Relaxed structures from a DFT study of CF3C(O)2CHC(CF3)O adsorbed on Ir(111)

They can include metastable forms and reference structures, such as a clean host or a free molecule. Learned potentials proposed many of the starting structures, and made any amorphous part.

A slab (C5F6HIr150O3), relaxed in rev-vdW-DF2 with the first 100 atoms held:
165
Lattice="13.643 0 0 -6.8215 11.8152 0 0 0 30" pbc="T T F"
Ir 1.364 0.788 6
Ir 4.093 0.788 6
Ir 6.821 0.788 6
Ir 9.55 0.788 6
Ir 12.279 0.788 6
Ir 0 3.151 6
Ir 2.729 3.151 6
Ir 5.457 3.151 6
Ir 8.186 3.151 6
Ir 10.914 3.151 6
Ir -1.364 5.514 6
Ir 1.364 5.514 6
Ir 4.093 5.514 6
Ir 6.822 5.514 6
Ir 9.55 5.514 6
Ir -2.729 7.877 6
Ir 0 7.877 6
Ir 2.729 7.877 6
Ir 5.457 7.877 6
Ir 8.186 7.877 6
Ir -4.093 10.24 6
Ir -1.364 10.24 6
Ir 1.364 10.24 6
Ir 4.093 10.24 6
Ir 6.822 10.24 6
Ir 0 0 8.228
Ir 2.729 0 8.228
Ir 5.457 0 8.228
Ir 8.186 0 8.228
Ir 10.914 0 8.228
Ir -1.364 2.363 8.228
Ir 1.364 2.363 8.228
Ir 4.093 2.363 8.228
Ir 6.822 2.363 8.228
Ir 9.55 2.363 8.228
Ir -2.729 4.726 8.228
Ir 0 4.726 8.228
Ir 2.729 4.726 8.228
Ir 5.457 4.726 8.228
Ir 8.186 4.726 8.228
Ir -4.093 7.089 8.228
Ir -1.364 7.089 8.228
Ir 1.364 7.089 8.228
Ir 4.093 7.089 8.228
Ir 6.821 7.089 8.228
Ir -5.457 9.452 8.228
Ir -2.729 9.452 8.228
Ir 0 9.452 8.228
Ir 2.729 9.452 8.228
Ir 5.457 9.452 8.228
Ir 0 1.575 10.456
Ir 2.729 1.575 10.456
Ir 5.457 1.575 10.456
Ir 8.186 1.575 10.456
Ir 10.914 1.575 10.456
Ir -1.364 3.938 10.456
Ir 1.364 3.938 10.456
Ir 4.093 3.938 10.456
Ir 6.822 3.938 10.456
Ir 9.55 3.938 10.456
Ir -2.729 6.301 10.456
Ir 0 6.301 10.456
Ir 2.729 6.301 10.456
Ir 5.457 6.301 10.456
Ir 8.186 6.301 10.456
Ir -4.093 8.665 10.456
Ir -1.364 8.665 10.456
Ir 1.364 8.665 10.456
Ir 4.093 8.665 10.456
Ir 6.821 8.665 10.456
Ir -5.457 11.027 10.456
Ir -2.729 11.027 10.456
Ir 0 11.027 10.456
Ir 2.729 11.027 10.456
Ir 5.457 11.027 10.456
Ir 1.364 0.788 12.684
Ir 4.093 0.788 12.684
Ir 6.821 0.788 12.684
Ir 9.55 0.788 12.684
Ir 12.279 0.788 12.684
Ir 0 3.151 12.684
Ir 2.729 3.151 12.684
Ir 5.457 3.151 12.684
Ir 8.186 3.151 12.684
Ir 10.914 3.151 12.684
Ir -1.364 5.514 12.684
Ir 1.364 5.514 12.684
Ir 4.093 5.514 12.684
Ir 6.822 5.514 12.684
Ir 9.55 5.514 12.684
Ir -2.729 7.877 12.684
Ir 0 7.877 12.684
Ir 2.729 7.877 12.684
Ir 5.457 7.877 12.684
Ir 8.186 7.877 12.684
Ir -4.093 10.24 12.684
Ir -1.364 10.24 12.684
Ir 1.364 10.24 12.684
Ir 4.093 10.24 12.684
Ir 6.822 10.24 12.684
Ir -0.001 0.002 14.899
Ir 2.732 0.001 14.893
Ir 6.843 2.348 14.933
Ir 9.536 2.346 14.931
Ir 1.363 2.364 14.895
Ir 4.1 2.36 14.893
Ir 12.273 2.361 14.897
Ir -2.727 4.723 14.896
Ir 0.002 4.729 14.895
Ir 2.726 4.729 14.892
Ir 5.458 4.722 14.895
Ir 8.188 4.722 14.901
Ir -4.092 7.088 14.899
Ir -1.36 7.09 14.896
Ir 1.364 7.114 14.934
Ir 4.091 7.091 14.898
Ir 6.824 7.087 14.898
Ir -5.455 9.453 14.896
Ir -2.725 9.451 14.898
Ir 2.728 9.458 14.922
Ir 5.459 9.455 14.89
Ir -1.345 11.805 14.924
Ir 1.372 11.807 14.944
Ir 4.085 11.81 14.917
Ir 0.014 9.465 14.951
Ir 0.004 1.579 17.083
Ir 2.72 1.578 17.081
Ir 5.408 1.605 17.069
Ir 8.193 1.605 17.146
Ir 10.95 1.59 17.077
Ir -1.361 3.94 17.085
Ir 1.362 3.94 17.079
Ir 4.085 3.944 17.082
Ir 6.81 3.965 17.08
Ir 9.559 3.96 17.082
Ir -2.733 6.299 17.087
Ir -0.014 6.281 17.084
Ir 2.737 6.285 17.077
Ir 5.458 6.298 17.085
Ir 8.186 6.302 17.084
Ir -1.399 8.642 17.08
Ir 4.136 8.648 17.066
Ir -4.097 8.662 17.085
Ir 6.828 8.664 17.079
Ir -5.461 11.028 17.084
Ir -2.767 11.027 17.076
Ir -0.047 11.018 17.123
Ir 5.476 11.024 17.08
Ir 1.359 8.642 17.156
Ir 2.766 11.025 17.173
O 8.13 1.358 19.118
O 0.027 11.223 19.096
O 1.673 8.743 19.241
C 2.471 11.036 19.289
C 7.964 0.066 19.579
C 2.358 9.659 19.764
H 3.296 11.556 19.793
F 4.272 8.509 20.498
C 3.184 9.171 20.983
C 7.73 0.211 21.121
F 6.61 0.903 21.375
F 8.765 0.84 21.714
F 2.484 8.324 21.747
F 3.63 10.184 21.744
F 0.784 10.8 21.695

A slab (C5F6HIr150O3), relaxed in rev-vdW-DF2 with the first 100 atoms held:
165
Lattice="13.643 0 0 -6.8215 11.8152 0 0 0 30" pbc="T T F"
Ir 1.364 0.788 6
Ir 4.093 0.788 6
Ir 6.821 0.788 6
Ir 9.55 0.788 6
Ir 12.279 0.788 6
Ir 0 3.151 6
Ir 2.729 3.151 6
Ir 5.457 3.151 6
Ir 8.186 3.151 6
Ir 10.914 3.151 6
Ir -1.364 5.514 6
Ir 1.364 5.514 6
Ir 4.093 5.514 6
Ir 6.822 5.514 6
Ir 9.55 5.514 6
Ir -2.729 7.877 6
Ir 0 7.877 6
Ir 2.729 7.877 6
Ir 5.457 7.877 6
Ir 8.186 7.877 6
Ir -4.093 10.24 6
Ir -1.364 10.24 6
Ir 1.364 10.24 6
Ir 4.093 10.24 6
Ir 6.822 10.24 6
Ir 0 0 8.228
Ir 2.729 0 8.228
Ir 5.457 0 8.228
Ir 8.186 0 8.228
Ir 10.914 0 8.228
Ir -1.364 2.363 8.228
Ir 1.364 2.363 8.228
Ir 4.093 2.363 8.228
Ir 6.822 2.363 8.228
Ir 9.55 2.363 8.228
Ir -2.729 4.726 8.228
Ir 0 4.726 8.228
Ir 2.729 4.726 8.228
Ir 5.457 4.726 8.228
Ir 8.186 4.726 8.228
Ir -4.093 7.089 8.228
Ir -1.364 7.089 8.228
Ir 1.364 7.089 8.228
Ir 4.093 7.089 8.228
Ir 6.821 7.089 8.228
Ir -5.457 9.452 8.228
Ir -2.729 9.452 8.228
Ir 0 9.452 8.228
Ir 2.729 9.452 8.228
Ir 5.457 9.452 8.228
Ir 0 1.575 10.456
Ir 2.729 1.575 10.456
Ir 5.457 1.575 10.456
Ir 8.186 1.575 10.456
Ir 10.914 1.575 10.456
Ir -1.364 3.938 10.456
Ir 1.364 3.938 10.456
Ir 4.093 3.938 10.456
Ir 6.822 3.938 10.456
Ir 9.55 3.938 10.456
Ir -2.729 6.301 10.456
Ir 0 6.301 10.456
Ir 2.729 6.301 10.456
Ir 5.457 6.301 10.456
Ir 8.186 6.301 10.456
Ir -4.093 8.665 10.456
Ir -1.364 8.665 10.456
Ir 1.364 8.665 10.456
Ir 4.093 8.665 10.456
Ir 6.821 8.665 10.456
Ir -5.457 11.027 10.456
Ir -2.729 11.027 10.456
Ir 0 11.027 10.456
Ir 2.729 11.027 10.456
Ir 5.457 11.027 10.456
Ir 1.364 0.788 12.684
Ir 4.093 0.788 12.684
Ir 6.821 0.788 12.684
Ir 9.55 0.788 12.684
Ir 12.279 0.788 12.684
Ir 0 3.151 12.684
Ir 2.729 3.151 12.684
Ir 5.457 3.151 12.684
Ir 8.186 3.151 12.684
Ir 10.914 3.151 12.684
Ir -1.364 5.514 12.684
Ir 1.364 5.514 12.684
Ir 4.093 5.514 12.684
Ir 6.822 5.514 12.684
Ir 9.55 5.514 12.684
Ir -2.729 7.877 12.684
Ir 0 7.877 12.684
Ir 2.729 7.877 12.684
Ir 5.457 7.877 12.684
Ir 8.186 7.877 12.684
Ir -4.093 10.24 12.684
Ir -1.364 10.24 12.684
Ir 1.364 10.24 12.684
Ir 4.093 10.24 12.684
Ir 6.822 10.24 12.684
Ir 0.003 0.001 14.893
Ir 10.913 0.002 14.899
Ir 4.115 2.348 14.934
Ir 6.807 2.346 14.932
Ir -1.365 2.364 14.894
Ir 1.372 2.36 14.893
Ir 9.544 2.361 14.896
Ir -2.727 4.729 14.895
Ir -0.002 4.728 14.892
Ir 2.73 4.722 14.895
Ir 5.459 4.722 14.901
Ir 8.187 4.723 14.896
Ir -4.089 7.09 14.895
Ir -1.364 7.114 14.934
Ir 1.362 7.092 14.898
Ir 4.095 7.088 14.898
Ir 6.822 7.088 14.899
Ir -5.455 9.451 14.898
Ir -0.002 9.458 14.921
Ir 2.73 9.455 14.889
Ir 5.46 9.453 14.897
Ir -4.074 11.805 14.923
Ir -1.356 11.807 14.947
Ir 1.357 11.81 14.916
Ir -2.714 9.464 14.95
Ir -0.008 1.578 17.081
Ir 2.679 1.605 17.069
Ir 5.464 1.607 17.15
Ir 8.223 1.591 17.077
Ir 10.918 1.58 17.083
Ir -1.366 3.94 17.079
Ir 1.357 3.944 17.083
Ir 9.554 3.94 17.085
Ir 4.082 3.966 17.081
Ir 6.83 3.96 17.083
Ir -2.744 6.28 17.085
Ir 0.008 6.285 17.076
Ir 2.729 6.299 17.085
Ir 5.457 6.302 17.085
Ir 8.181 6.298 17.087
Ir -4.129 8.641 17.08
Ir 1.409 8.647 17.066
Ir 4.1 8.664 17.079
Ir 6.817 8.662 17.085
Ir -5.495 11.027 17.075
Ir -2.777 11.016 17.121
Ir 2.751 11.025 17.08
Ir 5.455 11.029 17.084
Ir -1.375 8.639 17.154
Ir 0.042 11.026 17.169
O 5.378 1.36 19.119
O -2.706 11.212 19.089
O -1.036 8.769 19.244
C -0.26 11.073 19.294
C 5.231 0.056 19.577
C -0.258 9.666 19.674
H 0.567 11.612 19.771
F 1.059 7.868 20.545
F 1.924 9.873 20.638
C 0.772 9.168 20.73
C 4.988 0.192 21.119
F 3.926 0.973 21.372
F 6.067 0.73 21.732
F -2.062 10.794 21.67
F 0.287 9.323 21.977

A slab (C5F6HIr150O3), relaxed in rev-vdW-DF2 with the first 100 atoms held:
165
Lattice="13.643 0 0 -6.8215 11.8152 0 0 0 30" pbc="T T F"
Ir 1.364 0.788 6
Ir 4.093 0.788 6
Ir 6.821 0.788 6
Ir 9.55 0.788 6
Ir 12.279 0.788 6
Ir 0 3.151 6
Ir 2.729 3.151 6
Ir 5.457 3.151 6
Ir 8.186 3.151 6
Ir 10.914 3.151 6
Ir -1.364 5.514 6
Ir 1.364 5.514 6
Ir 4.093 5.514 6
Ir 6.822 5.514 6
Ir 9.55 5.514 6
Ir -2.729 7.877 6
Ir 0 7.877 6
Ir 2.729 7.877 6
Ir 5.457 7.877 6
Ir 8.186 7.877 6
Ir -4.093 10.24 6
Ir -1.364 10.24 6
Ir 1.364 10.24 6
Ir 4.093 10.24 6
Ir 6.822 10.24 6
Ir 0 0 8.228
Ir 2.729 0 8.228
Ir 5.457 0 8.228
Ir 8.186 0 8.228
Ir 10.914 0 8.228
Ir -1.364 2.363 8.228
Ir 1.364 2.363 8.228
Ir 4.093 2.363 8.228
Ir 6.822 2.363 8.228
Ir 9.55 2.363 8.228
Ir -2.729 4.726 8.228
Ir 0 4.726 8.228
Ir 2.729 4.726 8.228
Ir 5.457 4.726 8.228
Ir 8.186 4.726 8.228
Ir -4.093 7.089 8.228
Ir -1.364 7.089 8.228
Ir 1.364 7.089 8.228
Ir 4.093 7.089 8.228
Ir 6.821 7.089 8.228
Ir -5.457 9.452 8.228
Ir -2.729 9.452 8.228
Ir 0 9.452 8.228
Ir 2.729 9.452 8.228
Ir 5.457 9.452 8.228
Ir 0 1.575 10.456
Ir 2.729 1.575 10.456
Ir 5.457 1.575 10.456
Ir 8.186 1.575 10.456
Ir 10.914 1.575 10.456
Ir -1.364 3.938 10.456
Ir 1.364 3.938 10.456
Ir 4.093 3.938 10.456
Ir 6.822 3.938 10.456
Ir 9.55 3.938 10.456
Ir -2.729 6.301 10.456
Ir 0 6.301 10.456
Ir 2.729 6.301 10.456
Ir 5.457 6.301 10.456
Ir 8.186 6.301 10.456
Ir -4.093 8.665 10.456
Ir -1.364 8.665 10.456
Ir 1.364 8.665 10.456
Ir 4.093 8.665 10.456
Ir 6.821 8.665 10.456
Ir -5.457 11.027 10.456
Ir -2.729 11.027 10.456
Ir 0 11.027 10.456
Ir 2.729 11.027 10.456
Ir 5.457 11.027 10.456
Ir 1.364 0.788 12.684
Ir 4.093 0.788 12.684
Ir 6.821 0.788 12.684
Ir 9.55 0.788 12.684
Ir 12.279 0.788 12.684
Ir 0 3.151 12.684
Ir 2.729 3.151 12.684
Ir 5.457 3.151 12.684
Ir 8.186 3.151 12.684
Ir 10.914 3.151 12.684
Ir -1.364 5.514 12.684
Ir 1.364 5.514 12.684
Ir 4.093 5.514 12.684
Ir 6.822 5.514 12.684
Ir 9.55 5.514 12.684
Ir -2.729 7.877 12.684
Ir 0 7.877 12.684
Ir 2.729 7.877 12.684
Ir 5.457 7.877 12.684
Ir 8.186 7.877 12.684
Ir -4.093 10.24 12.684
Ir -1.364 10.24 12.684
Ir 1.364 10.24 12.684
Ir 4.093 10.24 12.684
Ir 6.822 10.24 12.684
Ir 0.003 0.001 14.893
Ir 10.914 0.002 14.899
Ir 4.115 2.348 14.934
Ir 6.807 2.346 14.932
Ir -1.365 2.364 14.894
Ir 1.372 2.359 14.893
Ir 9.544 2.361 14.896
Ir -2.727 4.729 14.895
Ir -0.002 4.728 14.892
Ir 2.73 4.722 14.895
Ir 5.459 4.722 14.901
Ir 8.187 4.723 14.896
Ir -4.089 7.09 14.895
Ir -1.364 7.114 14.934
Ir 1.363 7.092 14.898
Ir 4.096 7.087 14.898
Ir 6.822 7.088 14.899
Ir -5.455 9.451 14.898
Ir -0.002 9.458 14.921
Ir 2.73 9.455 14.889
Ir 5.46 9.453 14.897
Ir -4.074 11.805 14.923
Ir -1.356 11.807 14.947
Ir 1.358 11.81 14.916
Ir -2.714 9.464 14.95
Ir -0.008 1.578 17.081
Ir 2.68 1.604 17.07
Ir 8.223 1.591 17.077
Ir 10.919 1.58 17.083
Ir -1.366 3.94 17.079
Ir 1.357 3.944 17.083
Ir 9.554 3.94 17.085
Ir 4.082 3.965 17.081
Ir 6.83 3.959 17.083
Ir -2.743 6.28 17.085
Ir 0.008 6.285 17.076
Ir 2.729 6.299 17.085
Ir 5.458 6.302 17.085
Ir 8.181 6.298 17.087
Ir -4.129 8.641 17.08
Ir 1.409 8.647 17.066
Ir 4.1 8.664 17.079
Ir 6.817 8.662 17.085
Ir -5.495 11.027 17.075
Ir -2.777 11.016 17.121
Ir 2.751 11.025 17.079
Ir 5.455 11.028 17.084
Ir 5.464 1.607 17.151
Ir -1.375 8.638 17.154
Ir 0.042 11.026 17.169
O 5.379 1.357 19.119
O -2.704 11.209 19.089
O -1.037 8.767 19.244
C -0.258 11.07 19.294
C 5.233 0.052 19.577
C -0.257 9.663 19.672
H 0.568 11.608 19.773
F 1.031 7.856 20.572
F 1.942 9.843 20.601
C 0.775 9.166 20.727
C 4.99 0.187 21.119
F 3.929 0.968 21.373
F 6.071 0.723 21.732
F -2.059 10.788 21.668
F 0.313 9.365 21.976

A slab (C5F6HIr150O3), relaxed in rev-vdW-DF2 with the first 100 atoms held:
165
Lattice="13.643 0 0 -6.8215 11.8152 0 0 0 30" pbc="T T F"
Ir 1.364 0.788 6
Ir 4.093 0.788 6
Ir 6.821 0.788 6
Ir 9.55 0.788 6
Ir 12.279 0.788 6
Ir 0 3.151 6
Ir 2.729 3.151 6
Ir 5.457 3.151 6
Ir 8.186 3.151 6
Ir 10.914 3.151 6
Ir -1.364 5.514 6
Ir 1.364 5.514 6
Ir 4.093 5.514 6
Ir 6.822 5.514 6
Ir 9.55 5.514 6
Ir -2.729 7.877 6
Ir 0 7.877 6
Ir 2.729 7.877 6
Ir 5.457 7.877 6
Ir 8.186 7.877 6
Ir -4.093 10.24 6
Ir -1.364 10.24 6
Ir 1.364 10.24 6
Ir 4.093 10.24 6
Ir 6.822 10.24 6
Ir 0 0 8.228
Ir 2.729 0 8.228
Ir 5.457 0 8.228
Ir 8.186 0 8.228
Ir 10.914 0 8.228
Ir -1.364 2.363 8.228
Ir 1.364 2.363 8.228
Ir 4.093 2.363 8.228
Ir 6.822 2.363 8.228
Ir 9.55 2.363 8.228
Ir -2.729 4.726 8.228
Ir 0 4.726 8.228
Ir 2.729 4.726 8.228
Ir 5.457 4.726 8.228
Ir 8.186 4.726 8.228
Ir -4.093 7.089 8.228
Ir -1.364 7.089 8.228
Ir 1.364 7.089 8.228
Ir 4.093 7.089 8.228
Ir 6.821 7.089 8.228
Ir -5.457 9.452 8.228
Ir -2.729 9.452 8.228
Ir 0 9.452 8.228
Ir 2.729 9.452 8.228
Ir 5.457 9.452 8.228
Ir 0 1.575 10.456
Ir 2.729 1.575 10.456
Ir 5.457 1.575 10.456
Ir 8.186 1.575 10.456
Ir 10.914 1.575 10.456
Ir -1.364 3.938 10.456
Ir 1.364 3.938 10.456
Ir 4.093 3.938 10.456
Ir 6.822 3.938 10.456
Ir 9.55 3.938 10.456
Ir -2.729 6.301 10.456
Ir 0 6.301 10.456
Ir 2.729 6.301 10.456
Ir 5.457 6.301 10.456
Ir 8.186 6.301 10.456
Ir -4.093 8.665 10.456
Ir -1.364 8.665 10.456
Ir 1.364 8.665 10.456
Ir 4.093 8.665 10.456
Ir 6.821 8.665 10.456
Ir -5.457 11.027 10.456
Ir -2.729 11.027 10.456
Ir 0 11.027 10.456
Ir 2.729 11.027 10.456
Ir 5.457 11.027 10.456
Ir 1.364 0.788 12.684
Ir 4.093 0.788 12.684
Ir 6.821 0.788 12.684
Ir 9.55 0.788 12.684
Ir 12.279 0.788 12.684
Ir 0 3.151 12.684
Ir 2.729 3.151 12.684
Ir 5.457 3.151 12.684
Ir 8.186 3.151 12.684
Ir 10.914 3.151 12.684
Ir -1.364 5.514 12.684
Ir 1.364 5.514 12.684
Ir 4.093 5.514 12.684
Ir 6.822 5.514 12.684
Ir 9.55 5.514 12.684
Ir -2.729 7.877 12.684
Ir 0 7.877 12.684
Ir 2.729 7.877 12.684
Ir 5.457 7.877 12.684
Ir 8.186 7.877 12.684
Ir -4.093 10.24 12.684
Ir -1.364 10.24 12.684
Ir 1.364 10.24 12.684
Ir 4.093 10.24 12.684
Ir 6.822 10.24 12.684
Ir 5.461 0 14.893
Ir -1.362 2.359 14.901
Ir 1.368 2.36 14.896
Ir 4.094 2.372 14.897
Ir 6.82 2.369 14.898
Ir 9.551 2.358 14.898
Ir -2.726 4.724 14.898
Ir 0.004 4.724 14.9
Ir 5.457 4.747 14.911
Ir 8.182 4.728 14.894
Ir 2.734 4.751 14.932
Ir -4.093 7.088 14.901
Ir -1.359 7.089 14.897
Ir 1.386 7.079 14.932
Ir 4.098 7.092 14.901
Ir 6.814 7.102 14.938
Ir 0.008 9.447 14.894
Ir 2.735 9.45 14.906
Ir 5.466 9.445 14.926
Ir 8.171 9.445 14.928
Ir -2.728 9.452 14.893
Ir -4.099 11.811 14.891
Ir 1.371 11.813 14.894
Ir 4.112 11.798 14.931
Ir 6.798 11.796 14.942
Ir 0.005 1.594 17.088
Ir 2.737 1.576 17.084
Ir 5.461 1.571 17.079
Ir 8.177 1.581 17.084
Ir 10.909 1.591 17.082
Ir -1.367 3.937 17.089
Ir 1.345 3.915 17.085
Ir 4.103 3.901 17.074
Ir 6.829 3.936 17.081
Ir 9.553 3.933 17.085
Ir -2.727 6.299 17.088
Ir -0.024 6.297 17.079
Ir 8.2 6.272 17.077
Ir 6.884 8.645 17.124
Ir -4.05 8.666 17.075
Ir -1.36 8.665 17.083
Ir 1.34 8.685 17.074
Ir 4.072 8.674 17.106
Ir -2.724 11.028 17.08
Ir -0.003 11.029 17.083
Ir 2.688 11.044 17.073
Ir -5.409 11.058 17.075
Ir 2.717 6.275 17.156
Ir 5.44 6.303 17.195
Ir 5.443 11.024 17.171
O 3.259 6.343 19.07
C 4.564 6.827 19.134
O 6.839 8.836 19.094
O 5.35 10.637 19.103
C 4.457 8.371 19.17
C 5.63 9.323 19.564
H 3.548 8.652 19.723
F 5.077 4.692 20.084
C 5.254 6.029 20.266
F 6.579 6.248 20.344
C 5.8 9.569 21.109
F 6.677 10.567 21.329
F 4.692 6.333 21.458
F 4.611 9.922 21.651
F 6.25 8.484 21.758
